Relaxed crystal structures

Mg4Ti6O4N5 (Cmmm), relaxed in r2SCAN:
{"group": "Cmmm", "cell": {"a": 4.18, "b": 21.561, "c": 4.178}, "sites": [["Ti", "2b", 0.5, 0, 0], ["Ti", "2d", 0, 0, 0.5], ["N", "2c", 0.5, 0, 0.5], ["Ti", "4i", 0, 0.0978, 0], ["Ti", "4j", 0, 0.4067, 0.5], ["N", "4i", 0, 0.3988, 0], ["N", "4j", 0, 0.1012, 0.5], ["O", "4i", 0, 0.2009, 0], ["O", "4j", 0, 0.2988, 0.5], ["Mg", "4i", 0, 0.2993, 0], ["Mg", "4j", 0, 0.201, 0.5]]}

MgTiON (P4/nmm), relaxed in r2SCAN:
{"group": "P4/nmm", "origin": 2, "cell": {"a": 2.961, "c": 8.636}, "sites": [["Ti", "2c", 0.25, 0.25, 0.1157], ["N", "2c", 0.25, 0.25, 0.8724], ["O", "2c", 0.25, 0.25, 0.3781], ["Mg", "2c", 0.25, 0.25, 0.6225]]}

Al2Ti3O2N4 (R-3m), relaxed in r2SCAN:
{"group": "R-3m", "cell": {"a": 3.005, "c": 42.972}, "sites": [["Ti", "3a", 0, 0, 0], ["Ti", "6c", 0, 0, 0.2763], ["N", "6c", 0, 0, 0.0822], ["N", "6c", 0, 0, 0.3619], ["Al", "6c", 0, 0, 0.1238], ["O", "6c", 0, 0, 0.196]]}

ScTi2N3 (I4/mmm), relaxed in r2SCAN:
{"group": "I4/mmm", "cell": {"a": 3.053, "c": 12.945}, "sites": [["Sc", "2a", 0, 0, 0], ["N", "2b", 0, 0, 0.5], ["N", "4e", 0, 0, 0.1703], ["Ti", "4e", 0, 0, 0.3309]]}
